Relaxed crystal structures

WTeO6 (Imma), relaxed in r2SCAN:
{"group": "Imma", "cell": {"a": 7.111, "b": 7.227, "c": 10.157}, "sites": [["W", "4a", 0, 0, 0], ["Te", "4c", 0.25, 0.25, 0.25], ["O", "4e", 0, 0.25, 0.9429], ["O", "4e", 0, 0.25, 0.3218], ["O", "16j", 0.1887, 0.0624, 0.1252]]}

Cr3W2O15 (I-4), relaxed in r2SCAN:
{"group": "I-4", "cell": {"a": 10.027, "c": 14.493}, "sites": [["W", "8g", 0.1799, -0.0295, 0.09], ["Cr", "4f", 0, 0.5, 0.0206], ["Cr", "8g", 0.3468, 0.2379, 0.1957], ["O", "4e", 0, 0, 0.1271], ["O", "8g", 0.1176, 0.8556, 0.0037], ["O", "8g", 0.356, -0.0301, 0.0443], ["O", "8g", 0.2264, 0.1237, 0.1696], ["O", "8g", 0.216, 0.8539, 0.1856], ["O", "8g", 0.53, 0.8775, 0.9164], ["O", "8g", 0.4861, 0.1779, 0.1696], ["O", "8g", 0.325, 0.3669, 0.1375]]}

W2PoO8 (Fd-3m), relaxed in r2SCAN:
{"group": "Fd-3m", "origin": 2, "cell": {"a": 17.224}, "sites": [["Po", "16c", 0, 0, 0], ["W", "32e", 0.2286, 0.2286, 0.2286], ["O", "32e", 0.2855, 0.2855, 0.2855], ["O", "96g", 0.0006, 0.0006, 0.1279]]}

YRhW3O12 (R-3), relaxed in r2SCAN:
{"group": "R-3", "cell": {"a": 9.535, "c": 25.256}, "sites": [["Y", "6c", 0, 0, 0.1423], ["Rh", "6c", 0, 0, 0.3552], ["W", "18f", 0.2691, -0.0173, 0.254], ["O", "18f", 0.1344, 0.9247, 0.1995], ["O", "18f", 0.2167, 0.168, 0.0952], ["O", "18f", 0.1801, 0.0194, 0.3101], ["O", "18f", 0.0189, 0.8399, 0.4003]]}

BePdW2O8 (P42/m), relaxed in r2SCAN:
{"group": "P4_2/m", "cell": {"a": 5.45, "c": 17.409}, "sites": [["Be", "2e", 0, 0, 0.25], ["Pd", "2b", 0.5, 0.5, 0], ["W", "4i", 0, 0.5, 0.1396], ["O", "8k", 0.0582, 0.2385, 0.1974], ["O", "8k", 0.2562, 0.5652, 0.0806]]}

YIrW3O12 (R-3), relaxed in r2SCAN:
{"group": "R-3", "cell": {"a": 9.573, "c": 25.285}, "sites": [["Y", "6c", 0, 0, 0.1421], ["Ir", "6c", 0, 0, 0.3548], ["W", "18f", 0.2698, 0.9837, 0.2538], ["O", "18f", 0.1376, 0.9282, 0.1988], ["O", "18f", 0.2142, 0.1696, 0.0948], ["O", "18f", 0.1803, 0.0227, 0.3092], ["O", "18f", 0.0235, 0.8415, 0.3994]]}

MgPdW2O8 (P42/mmc), relaxed in r2SCAN:
{"group": "P4_2/mmc", "cell": {"a": 5.823, "c": 18.42}, "sites": [["Mg", "2e", 0, 0, 0.25], ["Pd", "2b", 0.5, 0.5, 0], ["W", "4i", 0, 0.5, 0.1271], ["O", "8o", 0, 0.256, 0.184], ["O", "8p", 0.5, 0.2542, 0.426]]}

CaPtW3O12 (R-3), relaxed in r2SCAN:
{"group": "R-3", "cell": {"a": 9.1, "c": 26.622}, "sites": [["Ca", "6c", 0, 0, 0.1441], ["Pt", "6c", 0, 0, 0.343], ["W", "18f", 0.2674, 0.9758, 0.2566], ["O", "18f", 0.1486, 0.9289, 0.2014], ["O", "18f", 0.1886, 0.2162, 0.0916], ["O", "18f", 0.2043, 0.0913, 0.3], ["O", "18f", 0.0951, 0.8877, 0.3849]]}

ScRhW3O12 (R-3), relaxed in r2SCAN:
{"group": "R-3", "cell": {"a": 9.41, "c": 24.464}, "sites": [["Sc", "6c", 0, 0, 0.1414], ["Rh", "6c", 0, 0, 0.3557], ["W", "18f", 0.276, 0.9926, 0.252], ["O", "18f", 0.1474, 0.9498, 0.1942], ["O", "18f", 0.1967, 0.1652, 0.0947], ["O", "18f", 0.1893, 0.0389, 0.309], ["O", "18f", 0.0371, 0.8483, 0.402]]}
